Relaxed point defects in MgAs2 (I4122)

Each is one defect in a periodic cell, named by the atoms that it adds and removes. Nearby atoms may have rearranged, and its site needn't be the most stable one. Unless it was free, the lattice is the bulk crystal's, which may come from another functional.

Zr in place of one As atom (As31Mg16Zr, charge -1), loosely relaxed in r2SCAN:
48
Lattice="-7.9448 7.9448 0 -7.9448 -7.9448 0 -7.9448 0 9.2043" pbc="T T T"
Mg -15.719 -0.026 0.052
Mg -8.175 -0.155 0.191
As -11.829 -2.237 0.434
As -3.512 -1.989 0.533
As -4.414 1.872 0.56
As -10.235 1.349 0.981
Mg -8.031 -4.026 1.058
Mg -8.298 3.482 1.142
As -9.835 7.366 1.726
As -13.759 0.18 1.836
As -5.908 0.365 1.793
Zr -12.361 2.369 1.961
Mg -11.92 -4.027 2.28
Mg -10.886 -0.78 2.465
Mg -5.473 -2.301 2.554
As -8.237 -1.9 2.73
As -15.412 1.843 2.779
As -8.467 5.65 2.842
As -7.36 1.904 3.072
Mg -3.685 0.186 3.532
As -9.73 -3.554 3.916
As -10.116 4.198 3.942
As -13.817 -4.42 4.124
As -13.977 3.427 4.067
Mg -15.804 -0.264 4.482
Mg -7.702 -0.129 4.72
As -11.304 -1.941 4.956
As -12.281 1.952 5.014
As -11.583 5.837 5.061
As -12.244 -5.885 5.312
Mg -16.017 -4.055 5.759
Mg -15.995 3.786 5.888
As -13.795 0.338 6.123
As -17.977 -0.506 6.212
As -9.829 -0.421 6.232
As -13.726 -7.408 6.552
Mg -11.984 -3.781 6.914
Mg -12.082 3.944 6.914
As -16.454 -2.014 7.448
As -15.424 1.671 7.424
As -16.261 6.008 7.446
As -15.253 -5.838 7.682
Mg -11.871 -0.031 7.944
Mg -19.726 0.086 8.387
As -17.84 4.477 8.496
As -17.991 -3.586 8.575
As -14.034 3.307 8.643
As -13.676 -4.353 8.955

Zr in place of one As atom (As31Mg16Zr, charge +1), loosely relaxed in r2SCAN:
48
Lattice="-7.9448 7.9448 0 -7.9448 -7.9448 0 -7.9448 0 9.2043" pbc="T T T"
Mg -8.062 -0.189 0.254
As -3.537 -2.126 0.604
As -11.649 -1.764 0.552
As -4.272 1.929 0.57
Mg -7.982 -3.981 1.062
As -10.517 0.542 1.075
Mg -7.883 3.84 1.111
As -13.941 0.217 1.723
As -9.88 7.34 1.691
As -5.82 0.425 1.761
Zr -12.483 2.371 1.777
Mg -11.781 -3.917 2.28
Mg -5.399 -2.241 2.738
As -8.078 -1.921 2.714
As -15.425 1.895 2.784
As -7.384 1.953 2.92
As -8.436 5.743 2.87
Mg -11.847 -0.401 3.268
Mg -3.654 0.238 3.499
As -9.613 -3.549 3.864
As -10.045 4.19 3.879
As -13.834 -4.381 4.023
As -13.827 3.337 4.039
Mg -15.803 -0.195 4.524
Mg -7.865 -0.071 4.576
As -12.215 1.79 5.042
As -11.537 5.819 5.006
As -11.21 -2.115 5.095
As -12.342 -5.901 5.249
Mg -15.971 -3.994 5.701
Mg -15.884 3.747 5.817
As -17.992 -0.47 6.155
As -13.785 0.293 6.234
As -13.904 -7.447 6.359
As -9.784 -0.569 6.359
Mg -11.904 3.915 6.837
Mg -11.941 -3.911 6.946
As -16.449 -1.934 7.403
As -15.351 1.74 7.497
As -16.275 5.781 7.532
As -15.384 -5.885 7.569
Mg -11.841 -0.117 8.048
Mg -19.886 0.255 8.042
As -13.84 3.352 8.578
As -17.993 -3.349 8.681
As -17.882 4.256 8.657
As -13.737 -4.496 8.809
Mg -15.89 7.871 9.138

Zr in place of one As atom (As31Mg16Zr, charge +3), relaxed in r2SCAN:
48
Lattice="-7.9448 7.9448 0 -7.9448 -7.9448 0 -7.9448 0 9.2043" pbc="T T T"
Mg -15.811 -0.021 0.022
As -3.584 -2.176 0.622
As -11.38 -1.993 0.596
As -4.299 1.874 0.586
Mg -8.039 -4.013 1.072
Mg -7.901 3.831 1.098
As -13.522 0.516 1.515
As -9.83 -0.43 1.692
As -5.909 0.405 1.722
As -9.902 7.323 1.687
Zr -12.398 2.958 1.876
Mg -11.961 -3.987 2.279
As -15.29 1.859 2.655
Mg -5.464 -2.016 2.831
As -8.466 5.739 2.838
As -8.338 -2.007 2.894
As -7.488 1.9 2.882
Mg -11.887 -0.2 3.424
Mg -3.614 0.344 3.482
As -10.138 4.233 3.84
As -13.954 -4.43 3.999
As -9.881 -3.587 3.979
As -13.973 3.448 4.014
Mg -15.787 -0.209 4.473
Mg -7.973 0.02 4.702
As -12.263 1.99 5.037
As -11.591 5.886 5.003
As -12.399 -5.867 5.236
As -11.376 -2.049 5.187
Mg -16.027 -4.064 5.674
Mg -16.048 3.843 5.848
As -17.98 -0.446 6.136
As -13.792 0.389 6.159
As -13.928 -7.381 6.406
As -9.871 -0.569 6.44
Mg -11.905 3.943 6.844
Mg -12.004 -3.905 6.951
As -16.394 -1.97 7.27
As -15.317 1.865 7.415
As -16.315 5.818 7.603
As -15.364 -5.828 7.66
Mg -19.967 -0.243 7.962
Mg -11.928 -0.145 8.061
As -17.865 -3.498 8.517
As -13.812 3.388 8.622
As -17.927 4.232 8.659
As -13.772 -4.265 8.846
Mg -15.822 -0.107 9.104

Zr in place of one As atom (As31Mg16Zr, atomic moments summing to 0.5 μB), relaxed in r2SCAN:
48
Lattice="-7.9448 7.9448 0 -7.9448 -7.9448 0 -7.9448 0 9.2043" pbc="T T T"
Mg -15.743 -0.034 0.045
Mg -8.147 -0.166 0.183
As -11.752 -2.174 0.436
As -3.516 -2.012 0.559
As -4.383 1.884 0.577
As -10.27 1.252 0.943
Mg -8.039 -4.039 1.092
Mg -8.241 3.533 1.14
As -9.842 7.367 1.722
As -13.746 0.195 1.802
As -5.905 0.38 1.782
Zr -12.378 2.402 1.929
Mg -11.908 -4.021 2.306
Mg -5.495 -2.282 2.572
Mg -10.929 -0.696 2.643
As -8.252 -1.898 2.739
As -15.389 1.823 2.778
As -8.457 5.671 2.838
As -7.385 1.902 3.046
Mg -3.686 0.199 3.519
As -9.729 -3.567 3.919
As -10.107 4.197 3.91
As -13.84 -4.419 4.104
As -13.953 3.407 4.066
Mg -15.794 -0.272 4.509
Mg -7.727 -0.129 4.712
As -11.302 -1.973 4.998
As -12.257 1.915 5.002
As -11.59 5.833 5.027
As -12.271 -5.884 5.295
Mg -16.015 -4.059 5.737
Mg -15.98 3.789 5.875
As -17.998 -0.504 6.185
As -13.776 0.34 6.157
As -9.817 -0.457 6.268
As -13.772 -7.4 6.523
Mg -12.005 -3.808 6.922
Mg -12.056 3.918 6.866
As -16.47 -1.998 7.411
As -15.386 1.705 7.437
As -16.259 5.961 7.477
As -15.286 -5.838 7.676
Mg -11.852 -0.048 7.975
Mg -19.763 0.116 8.291
As -17.866 4.438 8.519
As -17.985 -3.558 8.589
As -13.985 3.329 8.661
As -13.707 -4.351 8.945

Zr in place of one As atom (As31Mg16Zr, charge +2, atomic moments summing to 0.6 μB), loosely relaxed in r2SCAN:
48
Lattice="-7.9448 7.9448 0 -7.9448 -7.9448 0 -7.9448 0 9.2043" pbc="T T T"
Mg -15.777 -0.015 0.021
As -3.563 -2.16 0.607
As -11.377 -1.996 0.614
As -4.313 1.876 0.58
Mg -7.947 -4.013 1.009
Mg -7.94 3.829 1.132
As -13.572 0.559 1.54
As -9.808 -0.456 1.716
As -5.9 0.384 1.724
As -9.893 7.338 1.675
Zr -12.471 3.079 1.803
Mg -11.947 -3.993 2.284
As -15.307 1.914 2.701
Mg -5.472 -2.088 2.828
As -8.323 -2.055 2.876
As -7.466 1.888 2.887
As -8.455 5.772 2.858
Mg -11.838 -0.093 3.409
Mg -3.623 0.286 3.479
As -10.131 4.271 3.845
As -13.936 -4.444 4.007
As -9.873 -3.614 3.981
As -13.9 3.421 4.097
Mg -15.824 -0.159 4.503
Mg -7.961 -0.015 4.665
As -11.59 5.884 5.02
As -11.361 -2.037 5.142
As -12.393 -5.914 5.211
As -12.268 1.928 5.15
Mg -16.027 -4.048 5.663
Mg -15.989 3.849 5.831
As -18.007 -0.45 6.196
As -13.835 0.363 6.232
As -9.868 -0.546 6.404
As -5.972 0.488 6.351
Mg -11.973 -3.926 6.895
Mg -11.92 3.952 6.872
As -16.395 -1.973 7.288
As -15.355 1.869 7.457
As -15.376 -5.879 7.551
As -16.333 5.834 7.585
Mg -11.91 -0.14 8.05
Mg -20.034 -0.157 8.078
As -17.872 -3.498 8.532
As -17.924 4.233 8.637
As -13.827 -4.285 8.658
As -13.841 3.396 8.653
Mg -15.822 -0.121 9.121

Zr in place of one As atom (As31Mg16Zr, charge -2, atomic moments summing to 0.5 μB), relaxed in r2SCAN:
48
Lattice="-7.9448 7.9448 0 -7.9448 -7.9448 0 -7.9448 0 9.2043" pbc="T T T"
Mg -15.694 0.013 0.053
Mg -8.193 -0.178 0.224
As -11.818 -2.248 0.441
As -3.448 -1.813 0.485
As -4.443 1.896 0.549
Mg -8.057 -4.153 1.041
As -10.189 1.347 1.045
Mg -8.351 3.488 1.175
As -9.789 7.478 1.749
As -13.739 0.117 1.828
As -5.902 0.35 1.789
Mg -5.526 -2.538 2.103
Zr -12.342 2.361 2.053
Mg -11.922 -4.033 2.29
Mg -10.9 -0.784 2.477
As -8.221 -1.953 2.7
As -15.359 1.799 2.796
As -8.471 5.693 2.862
As -7.352 1.895 3.076
Mg -3.761 0.111 3.53
As -9.72 -3.585 3.909
As -10.137 4.253 3.941
As -13.803 -4.436 4.137
As -13.966 3.467 4.095
Mg -15.846 -0.242 4.535
Mg -7.648 -0.18 4.688
As -11.296 -1.968 4.951
As -12.295 1.969 5.061
As -11.58 5.878 5.118
As -12.224 -5.894 5.33
Mg -16.04 -4.052 5.745
Mg -15.979 3.788 5.895
As -13.807 0.339 6.145
As -9.795 -0.421 6.173
As -17.973 -0.507 6.289
As -13.731 -7.396 6.573
Mg -12.114 3.977 6.94
Mg -11.994 -3.789 6.963
As -15.445 1.664 7.444
As -16.239 6.029 7.437
As -16.435 -2.026 7.478
As -15.303 -5.837 7.648
Mg -11.812 0.069 7.883
Mg -19.782 0.144 8.499
As -17.848 4.556 8.521
As -17.99 -3.607 8.57
As -14.077 3.323 8.656
As -13.598 -4.356 9.091
